Relaxed crystal structures

CdIn2S4 (Fd-3m), relaxed in PBE:
{"group": "Fd-3m", "origin": 2, "cell": {"a": 11.015}, "sites": [["Cd", "8a", 0.125, 0.125, 0.125], ["In", "16d", 0.5, 0.5, 0.5], ["S", "32e", 0.2596, 0.2596, 0.2596]]}

InAlS2 (C2/c), relaxed in PBE:
{"group": "C2/c", "cell": {"a": 10.302, "b": 8.611, "c": 5.921, "beta": 126.7}, "sites": [["In", "4e", 0, 0.4125, 0.25], ["Al", "4e", 0, 0.9906, 0.25], ["S", "8f", 0.1461, 0.1439, 0.1619]]}
